Relaxed surfaces of SnCoW2 (I4/mmm)

Miller indices refer to the conventional cell with roughly a = 3.1 Å, c = 27.6 Å. A slab's termination, or an adsorbate's site, needn't be the most stable one. Unless it was free, the lattice is the bulk crystal's, which may come from another functional.

A (001) slab (2 Co, 2 Sn and 4 W atoms, net moment 2.5 μB), relaxed in r2SCAN:
8
Lattice="3.1491 0 0 0 3.1491 0 0 0 25.4281" pbc="T T F"
Sn 0 0 7.229
Co 1.575 1.575 9.064
W 0 0 10.336
W 1.575 1.575 11.924
W 0 0 13.504
W 1.575 1.575 15.092
Co 0 0 16.364
Sn 1.575 1.575 18.199
